Relaxed structures: SrMg2Sb2O8

Biaxial strain was applied to SrMg2Sb2O8 in the (0001) plane. Positive strain is tensile. Indices refer to the conventional cell of the ordered crystal (R-3). The atoms and the rest of the lattice relaxed, so that the only stress is the imposed one.

SrMg2Sb2O8 (R-3), +0.75% biaxial strain in the (0001) plane, relaxed in HSE06 (VASP):
{"group": "R-3", "cell": {"a": 5.216, "c": 22.694}, "sites": [["Mg", "6c", 0, 0, 0.1713], ["O", "6c", 0, 0, 0.34], ["O", "18f", 0.0018, 0.6849, 0.885], ["Sb", "6c", 0, 0, 0.4216], ["Sr", "3a", 0, 0, 0]]}

SrMg2Sb2O8 (R-3), +0.75% biaxial strain in the (0001) plane, relaxed in PBEsol (VASP):
{"group": "R-3", "cell": {"a": 5.236, "c": 21.867}, "sites": [["Mg", "6c", 0, 0, 0.1731], ["O", "6c", 0, 0, 0.3336], ["O", "18f", 0.0021, 0.6903, 0.8868], ["Sb", "6c", 0, 0, 0.4189], ["Sr", "3a", 0, 0, 0]]}

SrMg2Sb2O8 (R-3), +0.75% biaxial strain in the (0001) plane, relaxed in r2SCAN (VASP):
{"group": "R-3", "cell": {"a": 5.219, "c": 22.128}, "sites": [["Mg", "6c", 0, 0, 0.1721], ["O", "6c", 0, 0, 0.3358], ["O", "18f", 0.0018, 0.3145, 0.8861], ["Sb", "6c", 0, 0, 0.4197], ["Sr", "3a", 0, 0, 0]]}

SrMg2Sb2O8 (R-3), +1.5% biaxial strain in the (0001) plane, relaxed in HSE06 (VASP):
{"group": "R-3", "cell": {"a": 5.254, "c": 22.418}, "sites": [["Mg", "6c", 0, 0, 0.1718], ["O", "6c", 0, 0, 0.3387], ["O", "18f", 0.0007, 0.316, 0.1147], ["Sb", "6c", 0, 0, 0.4211], ["Sr", "3a", 0, 0, 0]]}

SrMg2Sb2O8 (R-3), +1.5% biaxial strain in the (0001) plane, relaxed in PBEsol (VASP):
{"group": "R-3", "cell": {"a": 5.274, "c": 21.666}, "sites": [["Mg", "6c", 0, 0, 0.1736], ["O", "6c", 0, 0, 0.3327], ["O", "18f", 0.0004, 0.3106, 0.1131], ["Sb", "6c", 0, 0, 0.4188], ["Sr", "3a", 0, 0, 0]]}

SrMg2Sb2O8 (R-3), +1.5% biaxial strain in the (0001) plane, relaxed in r2SCAN (VASP):
{"group": "R-3", "cell": {"a": 5.258, "c": 21.944}, "sites": [["Mg", "6c", 0, 0, 0.1726], ["O", "6c", 0, 0, 0.335], ["O", "18f", 0.0005, 0.6868, 0.1139], ["Sb", "6c", 0, 0, 0.4196], ["Sr", "3a", 0, 0, 0]]}

SrMg2Sb2O8 (R-3), +2.25% biaxial strain in the (0001) plane, relaxed in HSE06 (VASP):
{"group": "R-3", "cell": {"a": 5.293, "c": 22.227}, "sites": [["Mg", "6c", 0, 0, 0.1722], ["O", "6c", 0, 0, 0.3378], ["O", "18f", 0.0029, 0.6859, 0.1146], ["Sb", "6c", 0, 0, 0.421], ["Sr", "3a", 0, 0, 0]]}

SrMg2Sb2O8 (R-3), +2.25% biaxial strain in the (0001) plane, relaxed in PBEsol (VASP):
{"group": "R-3", "cell": {"a": 5.313, "c": 21.468}, "sites": [["Mg", "6c", 0, 0, 0.1742], ["O", "6c", 0, 0, 0.3318], ["O", "18f", 0.0028, 0.3115, 0.1131], ["Sb", "6c", 0, 0, 0.4187], ["Sr", "3a", 0, 0, 0]]}

SrMg2Sb2O8 (R-3), +2.25% biaxial strain in the (0001) plane, relaxed in r2SCAN (VASP):
{"group": "R-3", "cell": {"a": 5.296, "c": 21.76}, "sites": [["Mg", "6c", 0, 0, 0.1731], ["O", "6c", 0, 0, 0.3342], ["O", "18f", 0.0028, 0.3147, 0.1138], ["Sb", "6c", 0, 0, 0.4194], ["Sr", "3a", 0, 0, 0]]}

SrMg2Sb2O8 (R-3), +2.25% biaxial strain in the (0001) plane, other dimensions held, relaxed in HSE06 (VASP):
{"group": "R-3", "cell": {"a": 5.293, "c": 22.916}, "sites": [["Mg", "6c", 0, 0, 0.1711], ["O", "6c", 0, 0, 0.3422], ["O", "18f", 0.0014, 0.6829, 0.1159], ["Sb", "6c", 0, 0, 0.423], ["Sr", "3a", 0, 0, 0]]}

SrMg2Sb2O8 (R-3), +2.25% biaxial strain in the (0001) plane, other dimensions held, relaxed in PBEsol (VASP):
{"group": "R-3", "cell": {"a": 5.313, "c": 22.065}, "sites": [["Mg", "6c", 0, 0, 0.1729], ["O", "6c", 0, 0, 0.3357], ["O", "18f", 0.0009, 0.3129, 0.114], ["Sb", "6c", 0, 0, 0.4203], ["Sr", "3a", 0, 0, 0]]}

SrMg2Sb2O8 (R-3), +2.25% biaxial strain in the (0001) plane, other dimensions held, relaxed in r2SCAN (VASP):
{"group": "R-3", "cell": {"a": 5.296, "c": 22.324}, "sites": [["Mg", "6c", 0, 0, 0.172], ["O", "6c", 0, 0, 0.3378], ["O", "18f", 0.0013, 0.3159, 0.1147], ["Sb", "6c", 0, 0, 0.421], ["Sr", "3a", 0, 0, 0]]}
